Relaxed structures: InGeTe3

The amount of Bi in InGeTe3 was varied, by putting it in place of one Te atom in cells of 30 and 10 atoms. In each cell the atoms and the lattice relaxed.

InGeTe3 (P-31m), relaxed in optB88-vdW (VASP):
{"group": "P-31m", "cell": {"a": 7.25, "c": 7.193}, "sites": [["Ge", "2e", 0, 0, 0.1711], ["In", "2c", "1/3", "2/3", 0], ["Te", "6k", 0, 0.3487, 0.27]]}

Bi substituting for Te in InGeTe3 (P-31m), 5.56% Bi, relaxed in r2SCAN+D3(BJ) (our DFT code):
30
Lattice="7.2205 0 7.2555 -3.6003 6.1189 7.245 -3.6003 -6.1189 7.245" pbc="T T T"
Ge 0.057 0 1.32
Te -2.399 -4.021 5.308
Te -2.399 4.021 5.308
Te 1.228 -2.116 5.357
Te -2.494 0 5.372
Te 4.725 0 5.391
Te 1.228 2.116 5.357
Ge -0.031 0 6.112
In -3.595 -2.08 7.243
In -3.595 2.08 7.243
In 3.603 -2.048 7.257
In 3.603 2.048 7.257
Ge -0.014 0 8.519
Te -1.243 -2.206 9.155
Te 2.474 0 9.17
Te -1.243 2.206 9.155
Te -2.391 0 12.433
Te 1.276 -2.147 12.579
Te 1.276 2.147 12.579
Ge 0.047 0 13.261
In -3.61 -1.948 14.373
In -3.61 1.948 14.373
Ge 0.051 0 15.668
Te 2.329 -3.993 16.395
Te -1.255 -2.092 16.37
Te 2.533 0 16.379
Te -1.255 2.092 16.37
Te 2.329 3.993 16.395
Bi -4.543 0 16.577
Ge -0.005 0 20.649

Bi substituting for Te in InGeTe3 (P-31m), 5.56% Bi, relaxed in rVV10 (our DFT code):
30
Lattice="7.3906 0 7.0461 -3.6477 6.34 6.9987 -3.6477 -6.34 6.9987" pbc="T T T"
Ge 0.1 0 1.366
Te -2.413 -4.152 5.012
Te 1.313 -2.149 5.014
Te 1.313 2.149 5.014
Te -2.413 4.152 5.012
Te -2.551 0 5.052
Te 4.892 0 5.164
Ge -0.019 0 5.781
In 3.71 -2.106 7.036
In 3.71 2.106 7.036
Ge 0.006 0 8.249
Te -1.267 -2.209 8.945
Te -1.267 2.209 8.945
Te 2.535 0 8.98
Te -2.446 0 11.955
Te 1.311 -2.207 12.07
Te 1.311 2.207 12.07
Ge 0.058 0 12.767
In -3.634 -2.091 13.954
In 3.716 -2.14 14.025
In -3.634 2.091 13.954
In 3.716 2.14 14.025
Ge 0.065 0 15.247
Te 2.606 0 15.945
Te 2.443 -4.162 15.965
Te -1.187 -2.191 15.996
Te -1.187 2.191 15.996
Te 2.443 4.162 15.965
Bi -4.546 0 16.225
Ge 0.135 0 19.931

Bi substituting for Te in InGeTe3 (P-31m), 5.56% Bi, relaxed in r2SCAN+rVV10 (our DFT code):
30
Lattice="7.2199 0 7.2473 -3.6017 6.1179 7.2384 -3.6017 -6.1179 7.2384" pbc="T T T"
Ge 0.058 0 1.324
Te -2.4 -4.02 5.3
Te 1.227 -2.116 5.348
Te 1.227 2.116 5.348
Te -2.4 4.02 5.3
Te -2.497 0 5.364
Te 4.725 0 5.382
Ge -0.033 0 6.106
In -3.596 -2.08 7.237
In 3.601 -2.047 7.248
In 3.601 2.047 7.248
In -3.596 2.08 7.237
Ge -0.016 0 8.513
Te -1.244 -2.209 9.149
Te -1.244 2.209 9.149
Te 2.474 0 9.164
Te -2.393 0 12.417
Te 1.275 -2.149 12.563
Te 1.275 2.149 12.563
Ge 0.047 0 13.246
In -3.612 -1.946 14.358
In -3.612 1.946 14.358
Ge 0.05 0 15.653
Te 2.325 -3.992 16.382
Te -1.259 -2.092 16.356
Te 2.532 0 16.367
Te -1.259 2.092 16.356
Te 2.325 3.992 16.382
Bi -4.543 0 16.566
Ge -0.008 0 20.632

Bi substituting for Te in InGeTe3 (P-31m), 16.7% Bi, relaxed in r2SCAN+D3(BJ) (our DFT code):
10
Lattice="-0.0265 0 -7.2675 -3.6315 -6.0108 -0.0133 -7.263 0 -0.0265" pbc="T T T"
Ge -7.202 0 -5.916
Te -4.999 -3.882 -5.409
Te -1.367 -2.129 -5.396
Bi -4.569 0 -5.204
Te -2.432 -3.934 -1.96
Te -6.064 -2.077 -1.974
Te -2.425 0 -2.009
Ge -0.025 0 -1.049
In -7.3 -4.054 -0.156
In -3.669 -1.957 -0.143

Bi substituting for Te in InGeTe3 (P-31m), 16.7% Bi, relaxed in rVV10 (our DFT code):
10
Lattice="-0.0585 0 -7.1747 -3.7038 -6.1593 -0.0288 -7.4076 0 -0.0577" pbc="T T T"
Ge -7.361 0 -5.793
Te -5.129 -3.985 -5.274
Te -1.426 -2.174 -5.245
Bi -4.644 0 -5.077
Te -6.194 -2.119 -2.075
Te -2.482 0 -2.062
Te -2.49 -4.04 -2.047
Ge -0.028 0 -1.056
In -7.464 -4.135 -0.208
In -3.76 -2.024 -0.179

Bi substituting for Te in InGeTe3 (P-31m), 16.7% Bi, relaxed in optB88-vdW (VASP):
10
Lattice="-0.054 0 -7.2137 -3.6735 -6.1091 -0.0268 -7.347 0 -0.0536" pbc="T T T"
Ge -7.284 0 -5.805
Te -5.095 -3.941 -5.323
Te -1.421 -2.168 -5.296
Bi -4.563 0 -5.134
Te -6.145 -2.108 -2.062
Te -2.468 0 -2.059
Te -2.472 -4.001 -2.035
Ge -0.032 0 -1.031
In -7.409 -4.103 -0.216
In -3.735 -2.006 -0.189

Bi substituting for Te in InGeTe3 (P-31m), 16.7% Bi, relaxed in r2SCAN+rVV10 (our DFT code):
10
Lattice="-0.0267 0 -7.26 -3.6314 -6.0112 -0.0134 -7.2628 0 -0.0268" pbc="T T T"
Ge -7.2 0 -5.904
Te -5 -3.88 -5.401
Te -1.369 -2.131 -5.388
Bi -4.566 0 -5.194
Te -2.433 -3.934 -1.963
Te -6.064 -2.077 -1.977
Te -2.425 0 -2.011
Ge -0.025 0 -1.046
In -7.301 -4.054 -0.158
In -3.67 -1.957 -0.145
